Relaxed surfaces of Zr9GeTe15 (P3m1)

Miller indices refer to the conventional cell with roughly a = 8.0 Å, c = 13.8 Å. A slab's termination, or an adsorbate's site, needn't be the most stable one. Unless it was free, the lattice is the bulk crystal's, which may come from another functional.

A (0001) slab (1 Ge, 15 Te and 9 Zr atoms), relaxed in r2SCAN with the first 9 atoms held:
25
Lattice="8.0706 0 0 -4.0353 6.9894 0 0 0 25.3832" pbc="T T F"
Te 2.088 1.206 11.048
Te 5.982 1.206 11.048
Te 4.035 4.578 11.048
Te 0 4.66 11.035
Zr 0 0 12.656
Te 0 2.366 14.331
Te -1.987 5.807 14.331
Te 1.987 5.807 14.331
Te 4.035 2.33 14.446
Te 0 2.297 7.5
Te -2.046 5.841 7.5
Te 2.046 5.841 7.5
Te 4.035 2.33 7.576
Zr -1.954 3.532 9.212
Zr 1.954 3.532 9.212
Zr 0 6.915 9.212
Zr 0 0 9.374
Zr 0 0 16.111
Zr -1.992 3.509 16.213
Zr 1.992 3.509 16.213
Zr 0 6.96 16.213
Ge 0 4.66 17.509
Te 1.984 1.145 17.893
Te 6.087 1.145 17.893
Te 4.035 4.699 17.893
